Relaxed crystal structures

Cu2ZnSiS4 (Pmn21), relaxed in HSE06+D3:
{"group": "Pmn2_1", "cell": {"a": 7.248, "b": 6.377, "c": 6.078}, "sites": [["Cu", "4b", 0.2475, 0.1725, 0], ["Zn", "2a", 0, 0.3489, 0.4895], ["Si", "2a", 0, 0.6707, 0.9889], ["S", "2a", 0, 0.3583, 0.8721], ["S", "2a", 0, 0.6796, 0.3382], ["S", "4b", 0.2369, 0.8337, 0.8725]]}

Cu2HgSiS4 (Pmn21), relaxed in HSE06+D3:
{"group": "Pmn2_1", "cell": {"a": 7.52, "b": 6.401, "c": 6.215}, "sites": [["Cu", "4b", 0.2485, 0.1747, 0], ["Hg", "2a", 0, 0.3483, 0.4991], ["Si", "2a", 0, 0.6803, 0.0072], ["S", "2a", 0, 0.3598, 0.0958], ["S", "2a", 0, 0.7081, 0.6669], ["S", "4b", 0.2242, 0.8395, 0.1346]]}

Cu2MgSiS4 (Pmn21), relaxed in HSE06+D3:
{"group": "Pmn2_1", "cell": {"a": 7.469, "b": 6.358, "c": 6.12}, "sites": [["Cu", "4b", 0.2474, 0.1781, 0], ["Mg", "2a", 0, 0.3442, 0.4881], ["Si", "2a", 0, 0.6778, 0.9911], ["S", "2a", 0, 0.3608, 0.8851], ["S", "2a", 0, 0.6929, 0.3373], ["S", "4b", 0.2292, 0.8372, 0.8709]]}

Li3SbS4 (Pmn21), relaxed in HSE06+D3:
{"group": "Pmn2_1", "cell": {"a": 7.762, "b": 6.69, "c": 6.283}, "sites": [["Li", "2a", 0, 0.1573, 0], ["Li", "4b", 0.2463, 0.3279, 0.4949], ["Sb", "2a", 0, 0.8297, 0.4926], ["S", "2a", 0, 0.1559, 0.6187], ["S", "2a", 0, 0.8217, 0.1221], ["S", "4b", 0.2448, 0.6655, 0.6156]]}

Cu2CdSiS4 (Pmn21), relaxed in HSE06+D3:
{"group": "Pmn2_1", "cell": {"a": 7.538, "b": 6.392, "c": 6.192}, "sites": [["Cu", "4b", 0.2478, 0.1765, 0], ["Cd", "2a", 0, 0.3473, 0.4954], ["Si", "2a", 0, 0.6808, 0.9926], ["S", "2a", 0, 0.3612, 0.9005], ["S", "2a", 0, 0.7067, 0.3343], ["S", "4b", 0.2245, 0.8396, 0.8669]]}

Cu2ZnGeS4 (Pmn21), relaxed in HSE06+D3:
{"group": "Pmn2_1", "cell": {"a": 7.348, "b": 6.444, "c": 6.129}, "sites": [["Cu", "4b", 0.2485, 0.1711, 0], ["Zn", "2a", 0, 0.3447, 0.4908], ["Ge", "2a", 0, 0.668, 0.9913], ["S", "2a", 0, 0.3452, 0.8704], ["S", "2a", 0, 0.6773, 0.3532], ["S", "4b", 0.2433, 0.837, 0.8701]]}

Cu2CdGeS4 (Pmn21), relaxed in HSE06+D3:
{"group": "Pmn2_1", "cell": {"a": 7.63, "b": 6.477, "c": 6.244}, "sites": [["Cu", "4b", 0.2485, 0.1745, 0], ["Cd", "2a", 0, 0.3429, 0.4964], ["Ge", "2a", 0, 0.6781, 0.9947], ["S", "2a", 0, 0.3489, 0.8988], ["S", "2a", 0, 0.7029, 0.349], ["S", "4b", 0.2306, 0.8434, 0.8647]]}

Cu2ZnGeSe2S2 (Pmn21), relaxed in HSE06+D3:
{"group": "Pmn2_1", "cell": {"a": 7.599, "b": 6.595, "c": 6.254}, "sites": [["Cu", "4b", 0.2484, 0.1896, 0], ["Zn", "2a", 0, 0.355, 0.4873], ["Ge", "2a", 0, 0.6632, 0.9909], ["Se", "4b", 0.2473, 0.8383, 0.1188], ["S", "2a", 0, 0.3478, 0.1148], ["S", "2a", 0, 0.6765, 0.6337]]}
